Relaxed point defects in HfZrO4 (P-1)

Each is one defect in a periodic cell, named by the atoms that it adds and removes. Nearby atoms may have rearranged, and its site needn't be the most stable one. Unless it was free, the lattice is the bulk crystal's, which may come from another functional.

P in place of one Hf atom (Hf11O48PZr12, charge +1), loosely relaxed in r2SCAN:
72
Lattice="-6.0074 5.1989 -5.2187 -6.0429 -5.2098 -5.2148 -3.3508 0.0227 10.4947" pbc="T T T"
O -8.614 -0.876 -7.138
Zr -10.31 0.231 -6.649
Hf -7.391 -2.28 -6.344
Hf -7.347 2.826 -6.282
O -9.037 1.701 -5.985
O -10.956 -1.281 -5.305
O -6.238 1.362 -5.084
O -11.338 1.301 -4.965
O -5.929 -3.737 -4.818
O -8.187 -1.659 -4.495
O -8.123 3.546 -4.45
Hf -9.837 -2.81 -4.086
Hf -9.748 2.38 -4.096
Zr -6.859 -0.291 -3.782
Zr -12.06 -0.211 -3.646
O -8.568 0.878 -3.394
O -5.232 -1.923 -3.186
O -10.471 -1.349 -2.696
O -5.342 3.773 -2.702
O -5.779 1.234 -2.463
O -10.883 1.348 -2.407
O -6.033 -4.165 -2.141
O -7.513 -0.973 -1.887
O -2.541 -0.922 -1.848
O -7.74 4.192 -1.831
O -12.782 -0.85 -1.74
Zr -9.288 0.194 -1.508
Zr -4.171 0.265 -1.453
Zr -14.494 0.251 -1.401
Hf -6.491 -2.509 -1.055
Hf -6.465 2.798 -1.072
O -8.218 -3.525 -0.687
O -8.141 1.676 -0.734
O -2.972 1.688 -0.733
O -4.934 -1.285 -0.22
O -10.028 -1.265 -0.102
O -10.501 1.301 0.154
O -5.335 1.302 0.161
O -7.255 -1.714 0.789
O -12.399 -1.639 0.815
O -7.254 3.54 0.796
Hf -8.933 2.407 1.127
Hf -8.952 -2.813 1.158
Zr -11.158 -0.187 1.506
Zr -6.05 -0.232 1.499
Zr -0.858 -0.171 1.591
O -7.737 0.93 1.823
O -13.082 1.126 1.828
O -2.579 0.955 1.874
O -7.712 -4.21 1.967
O -9.638 -1.312 2.453
O -4.469 -1.338 2.47
O -9.55 3.895 2.542
O -10.079 1.39 2.761
O -4.923 1.361 2.781
O -10.074 -3.844 2.89
O -6.775 -0.897 3.422
Zr -3.359 0.223 3.731
Zr -8.463 0.294 3.721
Hf -5.548 -2.368 4.123
Hf -5.554 2.838 4.175
O -7.261 1.762 4.482
O -7.296 -3.381 4.648
O -9.282 -1.099 4.978
O -4.112 -1.273 5.149
O -9.155 4.028 5.173
O -4.491 1.3 5.437
O -6.491 -1.81 6.061
P -7.779 -2.886 6.237
Hf -8.031 2.408 6.372
Zr -5.169 -0.223 6.801
O -6.833 0.926 7.098

P in place of one Hf atom (Hf11O48PZr12, charge -1), loosely relaxed in r2SCAN:
72
Lattice="-6.0074 5.1989 -5.2187 -6.0429 -5.2098 -5.2148 -3.3508 0.0227 10.4947" pbc="T T T"
O -8.569 -0.864 -7.074
Zr -10.299 0.246 -6.696
Hf -7.377 -2.386 -6.274
Hf -7.336 2.825 -6.269
O -9.049 1.744 -5.997
O -6.46 -4.044 -5.28
O -10.965 -1.252 -5.314
O -6.249 1.327 -5.071
O -11.343 1.303 -5.005
O -8.171 -1.716 -4.426
O -8.071 3.51 -4.409
Hf -9.851 -2.81 -4.129
Hf -9.757 2.398 -4.095
Zr -6.873 -0.283 -3.687
Zr -12.064 -0.2 -3.644
O -8.603 0.896 -3.371
O -10.509 -1.345 -2.708
O -5.296 3.884 -2.72
O -5.429 -1.217 -2.526
O -5.817 1.414 -2.476
O -10.929 1.361 -2.43
O -5.942 -3.98 -2.295
O -7.758 -0.996 -1.809
O -2.501 -0.863 -1.796
O -7.678 4.275 -1.806
O -12.804 -0.868 -1.74
Zr -9.335 0.207 -1.488
Zr -4.274 0.2 -1.492
Zr -14.576 0.231 -1.447
Hf -6.433 -2.382 -1.066
Hf -6.464 2.845 -1.079
O -3.114 1.798 -0.824
O -8.165 -3.508 -0.712
O -8.154 1.722 -0.741
O -10.04 -1.289 -0.085
O -4.867 -1.273 -0.022
O -10.456 1.272 0.17
O -5.399 1.281 0.154
O -7.237 -1.686 0.818
O -7.239 3.527 0.833
O -12.351 -1.714 0.858
Hf -8.94 -2.804 1.11
Hf -8.908 2.388 1.144
Zr -0.842 -0.125 1.516
Zr -11.109 -0.245 1.564
Zr -6.024 -0.218 1.563
O -2.627 0.92 1.825
O -12.841 0.997 1.824
O -7.738 0.902 1.859
O -7.726 -4.214 1.952
O -9.567 -1.343 2.515
O -4.426 -1.348 2.546
O -9.548 3.885 2.556
O -10.111 -3.826 2.698
O -10.053 1.381 2.792
O -4.936 1.364 2.764
O -6.751 -0.919 3.507
Zr -3.322 0.254 3.728
Zr -8.493 0.249 3.789
Hf -5.479 -2.372 4.141
Hf -5.583 2.838 4.167
O -7.271 1.745 4.481
O -7.209 -3.527 4.648
O -9.294 -1.134 5.077
O -4.018 -1.257 5.154
O -9.071 3.926 5.176
O -4.479 1.291 5.359
O -6.225 -1.901 6.12
P -7.505 -2.952 6.217
Hf -8.047 2.421 6.383
Zr -5.139 -0.166 6.808
O -6.89 0.844 7.033

P in place of one Hf atom (Hf11O48PZr12, atomic moments summing to 0.7 μB), loosely relaxed in r2SCAN:
72
Lattice="-6.0074 5.1989 -5.2187 -6.0429 -5.2098 -5.2148 -3.3508 0.0227 10.4947" pbc="T T T"
O -8.573 -0.851 -7.088
Zr -10.33 0.217 -6.679
Hf -7.376 -2.389 -6.274
Hf -7.358 2.806 -6.28
O -9.075 1.736 -6.023
O -10.975 -1.267 -5.313
O -6.386 -4.017 -5.242
O -6.249 1.302 -5.088
O -11.354 1.287 -5.014
O -8.169 -1.716 -4.443
O -8.077 3.494 -4.421
Hf -9.855 -2.818 -4.135
Hf -9.755 2.386 -4.11
Zr -6.855 -0.301 -3.696
Zr -12.076 -0.207 -3.642
O -8.609 0.879 -3.388
O -10.51 -1.348 -2.71
O -5.305 3.862 -2.722
O -5.377 -1.303 -2.601
O -5.822 1.375 -2.48
O -10.933 1.366 -2.445
O -5.936 -3.991 -2.315
O -7.711 -0.969 -1.806
O -2.496 -0.864 -1.809
O -7.686 4.271 -1.804
O -12.796 -0.837 -1.716
Zr -14.602 0.189 -1.466
Zr -9.337 0.202 -1.509
Zr -4.272 0.184 -1.504
Hf -6.423 -2.396 -1.084
Hf -6.477 2.827 -1.086
O -3.098 1.773 -0.826
O -8.162 -3.504 -0.721
O -8.184 1.728 -0.747
O -10.031 -1.278 -0.081
O -4.877 -1.273 -0.048
O -5.402 1.28 0.143
O -10.51 1.289 0.162
O -7.226 -1.695 0.814
O -7.251 3.517 0.835
O -12.36 -1.704 0.856
Hf -8.918 -2.8 1.107
Hf -8.923 2.378 1.141
Zr -0.849 -0.141 1.518
Zr -11.093 -0.262 1.56
Zr -6.027 -0.215 1.552
O -7.755 0.888 1.847
O -2.622 0.918 1.82
O -12.934 1.03 1.781
O -7.733 -4.22 1.957
O -9.575 -1.347 2.511
O -4.417 -1.347 2.529
O -9.55 3.878 2.55
O -10.124 -3.837 2.71
O -10.075 1.371 2.779
O -4.938 1.364 2.76
O -6.745 -0.915 3.5
Zr -3.321 0.262 3.717
Zr -8.49 0.237 3.781
Hf -5.446 -2.349 4.084
Hf -5.581 2.837 4.164
O -7.279 1.754 4.465
O -7.252 -3.47 4.636
O -9.237 -1.182 5.089
O -4.068 -1.25 5.163
O -9.092 3.914 5.166
O -4.473 1.309 5.361
P -7.412 -2.987 6.129
O -6.337 -1.871 6.122
Hf -8.053 2.417 6.375
Zr -5.129 -0.126 6.819
O -6.894 0.841 7.017

P in place of one Hf atom (Hf11O48PZr12, charge +1), loosely relaxed in HSE06:
72
Lattice="-6.0074 5.1989 -5.2187 -6.0429 -5.2098 -5.2148 -3.3508 0.0227 10.4947" pbc="T T T"
O -8.622 -0.875 -7.153
Zr -10.308 0.233 -6.648
Hf -7.402 -2.271 -6.353
Hf -7.351 2.829 -6.278
O -9.032 1.691 -5.971
O -10.963 -1.279 -5.31
O -6.23 1.368 -5.076
O -11.331 1.299 -4.958
O -5.911 -3.746 -4.808
O -8.196 -1.646 -4.509
O -8.128 3.555 -4.459
Hf -9.831 -2.81 -4.084
Hf -9.743 2.379 -4.095
Zr -6.864 -0.293 -3.782
Zr -12.064 -0.214 -3.643
O -8.56 0.884 -3.384
O -5.231 -1.932 -3.216
O -10.481 -1.346 -2.701
O -5.352 3.766 -2.703
O -5.768 1.224 -2.457
O -10.875 1.347 -2.402
O -6.026 -4.173 -2.131
O -7.52 -0.986 -1.901
O -2.546 -0.927 -1.855
O -12.791 -0.86 -1.753
O -7.747 4.186 -1.838
Zr -9.287 0.197 -1.513
Zr -14.493 0.252 -1.403
Zr -4.162 0.27 -1.449
Hf -6.492 -2.507 -1.053
Hf -6.469 2.798 -1.068
O -8.211 -3.538 -0.675
O -8.137 1.665 -0.724
O -2.968 1.686 -0.72
O -4.941 -1.282 -0.228
O -10.033 -1.264 -0.109
O -10.494 1.302 0.162
O -5.325 1.301 0.17
O -7.26 -1.708 0.777
O -12.4 -1.63 0.801
O -7.259 3.547 0.786
Hf -8.932 2.404 1.127
Hf -8.949 -2.816 1.156
Zr -11.158 -0.186 1.505
Zr -6.053 -0.235 1.504
Zr -0.855 -0.176 1.602
O -7.725 0.941 1.835
O -13.079 1.136 1.83
O -2.566 0.963 1.887
O -7.705 -4.202 1.978
O -9.648 -1.311 2.442
O -4.479 -1.339 2.469
O -9.561 3.896 2.536
O -10.067 1.389 2.764
O -4.91 1.359 2.786
O -10.065 -3.843 2.898
O -6.786 -0.904 3.412
Zr -3.355 0.224 3.727
Zr -8.46 0.301 3.719
Hf -5.557 -2.368 4.127
Hf -5.554 2.84 4.175
O -7.253 1.753 4.494
O -7.296 -3.389 4.66
O -9.312 -1.077 4.962
O -4.125 -1.27 5.144
O -9.164 4.033 5.169
O -4.485 1.298 5.445
O -6.501 -1.816 6.05
P -7.778 -2.894 6.23
Hf -8.023 2.405 6.373
Zr -5.173 -0.227 6.806
O -6.821 0.935 7.111

P in place of one Hf atom (Hf11O48PZr12, atomic moments summing to 0.7 μB), loosely relaxed in HSE06:
72
Lattice="-6.0074 5.1989 -5.2187 -6.0429 -5.2098 -5.2148 -3.3508 0.0227 10.4947" pbc="T T T"
O -8.579 -0.856 -7.099
Zr -10.329 0.216 -6.678
Hf -7.381 -2.389 -6.268
Hf -7.358 2.805 -6.276
O -9.067 1.723 -6.01
O -6.387 -4.028 -5.251
O -10.98 -1.267 -5.319
O -6.242 1.305 -5.083
O -11.349 1.283 -5.012
O -8.175 -1.711 -4.447
O -8.084 3.503 -4.431
Hf -9.854 -2.819 -4.135
Hf -9.757 2.384 -4.115
Zr -6.865 -0.294 -3.694
Zr -12.081 -0.208 -3.642
O -8.604 0.889 -3.376
O -10.522 -1.345 -2.71
O -5.315 3.871 -2.726
O -5.4 -1.273 -2.587
O -5.81 1.385 -2.478
O -10.923 1.365 -2.444
O -5.929 -3.993 -2.311
O -7.73 -0.981 -1.82
O -2.501 -0.87 -1.817
O -7.689 4.268 -1.813
O -12.81 -0.855 -1.736
Zr -14.605 0.181 -1.472
Zr -9.333 0.201 -1.51
Zr -4.273 0.187 -1.508
Hf -6.427 -2.389 -1.082
Hf -6.479 2.829 -1.084
O -3.096 1.763 -0.809
O -8.158 -3.51 -0.714
O -8.178 1.719 -0.738
O -10.039 -1.276 -0.085
O -4.883 -1.274 -0.052
O -5.396 1.277 0.148
O -10.5 1.29 0.168
O -12.361 -1.695 0.843
O -7.23 -1.688 0.804
O -7.253 3.524 0.824
Hf -8.918 -2.803 1.102
Hf -8.916 2.376 1.138
Zr -0.852 -0.14 1.518
Zr -11.092 -0.265 1.562
Zr -6.03 -0.215 1.551
O -2.612 0.929 1.834
O -12.912 1.032 1.791
O -7.746 0.894 1.858
O -7.733 -4.219 1.964
O -9.579 -1.351 2.509
O -4.427 -1.345 2.526
O -9.559 3.88 2.548
O -10.116 -3.846 2.707
O -10.058 1.367 2.782
O -4.928 1.36 2.761
O -6.75 -0.926 3.488
Zr -3.315 0.265 3.716
Zr -8.487 0.239 3.783
Hf -5.443 -2.348 4.086
Hf -5.584 2.836 4.168
O -7.271 1.741 4.477
O -7.241 -3.488 4.641
O -9.262 -1.166 5.082
O -4.071 -1.245 5.158
O -9.097 3.912 5.164
O -4.465 1.308 5.361
P -7.403 -2.992 6.129
O -6.333 -1.868 6.113
Hf -8.049 2.418 6.371
Zr -5.131 -0.123 6.822
O -6.881 0.855 7.034

P in place of one Hf atom (Hf11O48PZr12, charge -1), relaxed in HSE06:
72
Lattice="-6.0074 5.1989 -5.2187 -6.0429 -5.2098 -5.2148 -3.3508 0.0227 10.4947" pbc="T T T"
O -8.576 -0.869 -7.085
Zr -10.3 0.246 -6.7
Hf -7.382 -2.387 -6.271
Hf -7.339 2.826 -6.269
O -9.047 1.736 -5.989
O -6.461 -4.054 -5.287
O -10.971 -1.25 -5.319
O -6.242 1.332 -5.067
O -11.336 1.3 -5.001
O -8.175 -1.713 -4.433
O -8.077 3.518 -4.422
Hf -9.852 -2.811 -4.129
Hf -9.756 2.398 -4.1
Zr -6.881 -0.28 -3.685
Zr -12.068 -0.201 -3.64
O -8.597 0.905 -3.361
O -10.521 -1.343 -2.711
O -5.305 3.891 -2.728
O -5.45 -1.196 -2.514
O -5.803 1.42 -2.472
O -10.92 1.36 -2.427
O -5.937 -3.985 -2.288
O -7.774 -1.007 -1.82
O -2.507 -0.868 -1.805
O -7.685 4.27 -1.815
O -12.811 -0.876 -1.749
Zr -9.333 0.208 -1.492
Zr -4.274 0.2 -1.495
Zr -14.576 0.227 -1.45
Hf -6.436 -2.378 -1.064
Hf -6.466 2.849 -1.08
O -3.111 1.788 -0.81
O -8.161 -3.518 -0.702
O -8.147 1.715 -0.732
O -10.047 -1.288 -0.088
O -4.874 -1.273 -0.025
O -10.445 1.269 0.172
O -5.393 1.278 0.159
O -12.352 -1.707 0.847
O -7.24 -1.679 0.809
O -7.242 3.536 0.823
Hf -8.937 -2.807 1.109
Hf -8.905 2.385 1.142
Zr -0.845 -0.124 1.518
Zr -11.109 -0.249 1.566
Zr -6.026 -0.219 1.567
O -2.617 0.93 1.837
O -12.826 1.006 1.823
O -7.729 0.909 1.869
O -7.719 -4.206 1.965
O -9.574 -1.342 2.509
O -4.435 -1.346 2.543
O -9.554 3.888 2.555
O -10.101 -3.834 2.697
O -10.04 1.379 2.795
O -4.927 1.361 2.768
O -6.757 -0.927 3.499
Zr -3.32 0.255 3.725
Zr -8.491 0.25 3.787
Hf -5.477 -2.371 4.138
Hf -5.585 2.836 4.17
O -7.268 1.737 4.49
O -7.199 -3.534 4.669
O -4.024 -1.256 5.148
O -9.317 -1.116 5.069
O -9.077 3.925 5.171
O -4.472 1.288 5.364
O -6.219 -1.913 6.112
P -7.486 -2.956 6.215
Hf -8.043 2.423 6.382
Zr -5.139 -0.168 6.815
O -6.882 0.848 7.042
